Relaxed surfaces of Y7C3F6N3Th2 (P3m1)

Miller indices refer to the conventional cell with roughly a = 3.6 Å, c = 27.9 Å. A slab's termination, or an adsorbate's site, needn't be the most stable one. Unless it was free, the lattice is the bulk crystal's, which may come from another functional.

A (0001) slab (3 C, 6 F, 3 N, 2 Th and 7 Y atoms), relaxed in r2SCAN with the first 13 atoms held:
21
Lattice="3.6328 0 0 -1.8164 3.1461 0 0 0 42.1366" pbc="T T F"
F 0 0 12.775
F 1.816 1.049 14.196
Y 0 0 15.265
N 0 2.097 16.407
Y 1.816 1.049 18.001
N 0 0 19.249
Th 0 2.097 20.891
C 1.816 1.049 22.43
Th 0 0 23.937
N 0 2.097 25.712
Y 1.816 1.049 26.85
F 0 0 27.949
F 1.816 1.049 29.377
F 1.816 1.049 7.781
Y 0 0 8.908
C 0 2.097 10.279
Y 1.816 1.049 11.617
Y 0 0 30.504
C 0 2.097 31.854
Y 1.816 1.049 33.219
F 0 0 34.346

A (01-13) slab (12 C, 24 F, 12 N, 8 Th and 28 Y atoms), relaxed in r2SCAN with the first 34 atoms held:
84
Lattice="3.6328 0 0 -1.8164 29.5125 0 0 0 28.7953" pbc="T T F"
N 1.816 16.871 12.043
F 0 26.121 12.241
Y 0 6.069 12.369
Y 1.816 2.27 12.544
Th 0 18.763 12.511
F 0 11.749 12.665
C 1.816 7.702 12.924
C 1.816 20.556 13.013
F 0 3.657 13.182
Y 1.816 13.097 13.317
Y 0 9.307 13.489
Th 0 22.32 13.524
F 0 28.145 13.772
N 0 14.514 13.945
N 1.816 24.337 13.95
F 1.816 10.738 14.113
Y 0 0.035 14.405
Y 1.816 16.36 14.429
Y 0 25.75 14.58
F 0 5.698 14.707
C 1.816 1.651 14.966
N 0 17.877 15.024
F 1.816 27.127 15.222
Y 1.816 7.075 15.349
Y 0 3.276 15.525
Th 1.816 19.769 15.492
F 1.816 12.755 15.646
C 0 8.708 15.905
C 0 21.563 15.993
F 1.816 4.663 16.163
Y 0 14.103 16.298
Y 1.816 10.313 16.47
Th 1.816 23.326 16.505
F 1.816 29.151 16.753
F 0 26.215 7.672
F 0 3.835 8.573
N 1.816 22.612 8.554
Y 0 23.834 8.642
Y 1.816 27.527 8.562
C 0 29.079 9.123
F 1.816 25.321 9.357
Y 0 1.223 9.542
Y 1.816 5.037 9.462
F 1.816 11.015 9.484
Th 1.816 17.758 9.592
C 0 19.27 10.002
F 1.816 2.665 10.119
C 0 6.626 10.06
Th 1.816 21.279 10.305
Y 0 12.117 10.432
Y 1.816 8.24 10.484
F 1.816 27.21 10.849
F 0 9.777 11.048
N 1.816 13.458 11.118
N 0 23.32 11.054
Y 0 28.548 11.442
Y 0 15.331 11.575
Y 1.816 24.711 11.606
F 1.816 4.644 11.686
C 0 0.689 11.978
N 1.816 15.471 16.878
F 0 11.693 17.08
N 0 25.363 17.054
Y 1.816 1.08 17.415
Y 0 17.357 17.399
Y 1.816 26.873 17.552
F 1.816 6.695 17.705
C 0 2.749 17.847
N 1.816 18.899 17.89
F 0 28.206 18.256
Y 1.816 4.301 18.413
Y 0 8.102 18.355
F 0 13.583 18.58
Th 0 20.808 18.661
C 1.816 9.773 18.788
C 1.816 22.889 18.979
Y 1.816 15.021 19.212
F 0 5.623 19.267
Y 0 11.318 19.352
N 0 16.353 19.55
Th 0 24.357 19.454
F 1.816 12.653 20.215
Y 1.816 18.23 20.209
N 0 19.473 20.365

A (0001) slab (3 C, 6 F, 3 N, 2 Th and 7 Y atoms), relaxed in r2SCAN with the first 13 atoms held:
21
Lattice="3.6328 0 0 -1.8164 3.1461 0 0 0 42.1542" pbc="T T F"
F 0 0 12.76
F 1.816 1.049 14.206
Y 0 0 15.305
C 0 2.097 16.675
Y 1.816 1.049 18.014
F 0 0 19.171
F 1.816 1.049 20.592
Y 0 0 21.661
N 0 2.097 22.802
Y 1.816 1.049 24.397
N 0 0 25.644
Th 0 2.097 27.287
C 1.816 1.049 28.826
F 1.816 1.049 7.8
Y 0 0 8.927
C 0 2.097 10.292
Y 1.816 1.049 11.644
Th 0 0 30.331
N 0 2.097 32.107
Y 1.816 1.049 33.235
F 0 0 34.382

A (01-13) slab (12 C, 24 F, 12 N, 8 Th and 28 Y atoms), relaxed in r2SCAN with the first 32 atoms held:
84
Lattice="3.6328 0 0 -1.8164 29.5125 0 0 0 27.8847" pbc="T T F"
F 1.816 4.692 11.726
C 0 0.645 11.985
N 1.816 16.871 12.043
F 0 26.121 12.241
Y 0 6.069 12.369
Y 1.816 2.27 12.544
Th 0 18.763 12.511
F 0 11.749 12.665
C 1.816 7.702 12.924
C 1.816 20.556 13.013
F 0 3.657 13.182
Y 1.816 13.097 13.317
Y 0 9.307 13.489
Th 0 22.32 13.524
F 0 28.145 13.772
N 0 14.514 13.945
N 1.816 24.337 13.95
F 1.816 10.738 14.113
Y 0 0.035 14.405
Y 1.816 16.36 14.429
Y 0 25.75 14.58
F 0 5.698 14.707
C 1.816 1.651 14.966
N 0 17.877 15.024
F 1.816 27.127 15.222
Y 1.816 7.075 15.349
Y 0 3.276 15.525
Th 1.816 19.769 15.492
F 1.816 12.755 15.646
C 0 8.708 15.905
C 0 21.563 15.993
F 1.816 4.663 16.163
F 0 26.2 7.673
N 1.816 22.624 8.526
F 0 3.729 8.614
Y 0 23.851 8.623
Y 1.816 27.538 8.562
Y 1.816 14.411 8.79
C 0 29.082 9.117
N 0 15.899 9.274
F 1.816 25.313 9.357
Y 0 1.234 9.543
Y 1.816 5.023 9.475
Th 1.816 17.672 9.581
F 1.816 10.683 9.703
C 0 6.583 10.046
C 0 19.326 10.111
F 1.816 2.66 10.18
Th 1.816 21.266 10.258
Y 0 11.943 10.373
Y 1.816 8.232 10.479
F 1.816 27.195 10.841
N 1.816 13.506 10.988
F 0 9.652 11.142
N 0 23.3 11.056
Y 0 28.544 11.446
Y 0 15.306 11.556
Y 1.816 24.714 11.607
Y 0 14.136 16.319
Y 1.816 10.319 16.452
Th 1.816 23.4 16.467
N 1.816 15.537 16.791
F 1.816 29.191 16.756
F 0 11.665 17.042
N 0 25.372 16.992
Y 1.816 1.097 17.418
Y 0 17.344 17.543
Y 1.816 26.859 17.539
F 1.816 6.682 17.711
C 0 2.753 17.843
N 1.816 19.242 17.814
F 0 28.163 18.247
Y 1.816 4.318 18.416
Y 0 8.119 18.355
Th 0 20.828 18.447
F 0 13.521 18.552
C 1.816 9.767 18.767
C 1.816 22.691 18.951
F 0 5.599 19.28
Y 0 11.33 19.342
Y 1.816 15.054 19.292
N 0 16.224 19.361
Th 0 24.276 19.372
F 1.816 12.599 20.245

A (01-12) slab (12 C, 24 F, 12 N, 8 Th and 28 Y atoms), relaxed in r2SCAN with the first 32 atoms held:
84
Lattice="3.6328 0 0 0 28.6618 0 0 0 27.9475" pbc="T T F"
F 1.816 12.558 11.765
Y 0 25.594 12.056
Y 1.816 0.726 12.277
Y 1.816 10.044 12.331
Th 1.816 19.55 12.341
Y 0 13.831 12.553
F 1.816 26.896 12.838
C 0 2.276 13.004
C 0 21.282 13.027
F 0 11.402 13.1
F 1.816 6.328 13.167
N 1.816 15.175 13.326
Y 1.816 3.834 13.728
Th 1.816 22.982 13.719
Y 0 7.63 13.949
Y 0 16.961 13.999
N 0 24.945 14.352
F 0 5.147 14.507
F 1.816 0.088 14.571
C 1.816 9.197 14.671
N 1.816 18.408 14.748
F 0 13.249 14.834
Y 1.816 26.285 15.126
Y 0 1.417 15.347
Y 0 10.734 15.4
Th 0 20.241 15.411
Y 1.816 14.522 15.623
F 0 27.587 15.908
C 1.816 2.967 16.073
C 1.816 21.972 16.096
F 0 7.018 16.236
F 1.816 12.093 16.169
Y 0 6.306 7.992
F 0 4.153 8.264
F 1.816 27.353 8.262
F 0 12.022 8.546
C 1.816 7.699 8.624
N 0 23.807 8.769
Y 1.816 25.005 8.981
N 1.816 17.453 9.061
Th 0 18.754 9.152
Y 0 9.348 9.28
Y 0 28.623 9.305
Y 1.816 13.12 9.596
F 0 26.366 9.889
C 1.816 1.412 9.997
F 1.816 10.731 9.96
C 1.816 20.49 10.09
F 0 5.723 10.177
Th 0 22.248 10.344
Y 0 3.075 10.414
N 0 14.345 10.367
Y 1.816 6.914 10.92
Y 1.816 16.281 10.902
F 1.816 4.411 11.351
N 1.816 24.224 11.428
C 0 8.552 11.552
F 0 28.077 11.571
N 0 17.72 11.655
N 0 15.844 16.36
Y 0 4.556 16.722
Th 0 23.73 16.786
Y 1.816 17.657 17.021
Y 1.816 8.363 17.25
F 1.816 5.798 17.482
N 1.816 25.643 17.471
F 0 0.874 17.657
C 0 10.043 17.682
N 0 19.116 17.835
F 1.816 13.859 17.865
Y 0 27.04 18.192
Y 1.816 2.127 18.368
Y 1.816 11.483 18.379
Th 1.816 21.033 18.464
Y 0 15.15 18.599
C 0 3.818 19.047
F 1.816 28.342 18.956
N 1.816 16.577 19.178
C 0 22.841 19.172
F 1.816 7.359 19.408
F 0 12.812 19.373
Y 1.816 5.183 19.649
Y 0 18.122 19.838
Th 1.816 24.292 19.808

A (01-12) slab (12 C, 24 F, 12 N, 8 Th and 28 Y atoms), relaxed in r2SCAN with the first 32 atoms held:
84
Lattice="3.6328 0 0 0 28.6618 0 0 0 27.6767" pbc="T T F"
C 0 8.506 11.602
N 0 17.717 11.679
F 1.816 12.558 11.765
Y 0 25.594 12.056
Y 1.816 0.726 12.277
Y 1.816 10.044 12.331
Th 1.816 19.55 12.341
Y 0 13.831 12.553
F 1.816 26.896 12.838
C 0 2.276 13.004
C 0 21.282 13.027
F 0 11.402 13.1
F 1.816 6.328 13.167
N 1.816 15.175 13.326
Y 1.816 3.834 13.728
Th 1.816 22.982 13.719
Y 0 7.63 13.949
Y 0 16.961 13.999
N 0 24.945 14.352
F 0 5.147 14.507
F 1.816 0.088 14.571
C 1.816 9.197 14.671
N 1.816 18.408 14.748
F 0 13.249 14.834
Y 1.816 26.285 15.126
Y 0 1.417 15.347
Y 0 10.734 15.4
Th 0 20.241 15.411
Y 1.816 14.522 15.623
F 0 27.587 15.908
C 1.816 2.967 16.073
C 1.816 21.972 16.096
Y 0 6.272 8.029
F 0 4.114 8.249
Y 0 15.619 8.182
F 1.816 27.332 8.259
C 1.816 7.641 8.629
F 0 11.781 8.754
N 1.816 17.049 8.822
N 0 23.775 8.765
Y 1.816 24.993 8.978
Y 0 9.314 9.313
Th 0 18.774 9.311
Y 0 28.615 9.306
Y 1.816 13.018 9.505
F 0 26.345 9.878
C 1.816 1.399 9.994
F 1.816 10.588 10.016
C 1.816 20.356 10.02
F 0 5.683 10.19
N 0 14.484 10.278
Y 0 3.066 10.42
Th 0 22.277 10.366
Y 1.816 6.891 10.953
Y 1.816 16.216 11.03
F 1.816 4.391 11.357
N 1.816 24.208 11.372
F 0 28.062 11.565
F 1.816 12.053 16.089
N 0 15.901 16.247
F 0 7.068 16.313
Y 0 4.571 16.727
Th 0 23.746 16.766
Y 1.816 17.593 17.178
Y 1.816 8.401 17.273
F 1.816 5.778 17.494
N 1.816 25.649 17.479
F 0 0.865 17.658
C 0 10.055 17.675
N 0 19.487 17.663
F 1.816 13.754 17.786
Y 0 27.04 18.188
Y 1.816 2.128 18.368
Y 1.816 11.523 18.373
Th 1.816 20.966 18.467
Y 0 15.168 18.71
N 1.816 16.334 18.893
C 0 3.808 19.05
F 1.816 28.333 18.966
C 0 22.762 19.16
F 1.816 7.338 19.438
F 0 12.75 19.416
Y 1.816 5.178 19.65
Th 1.816 24.299 19.74
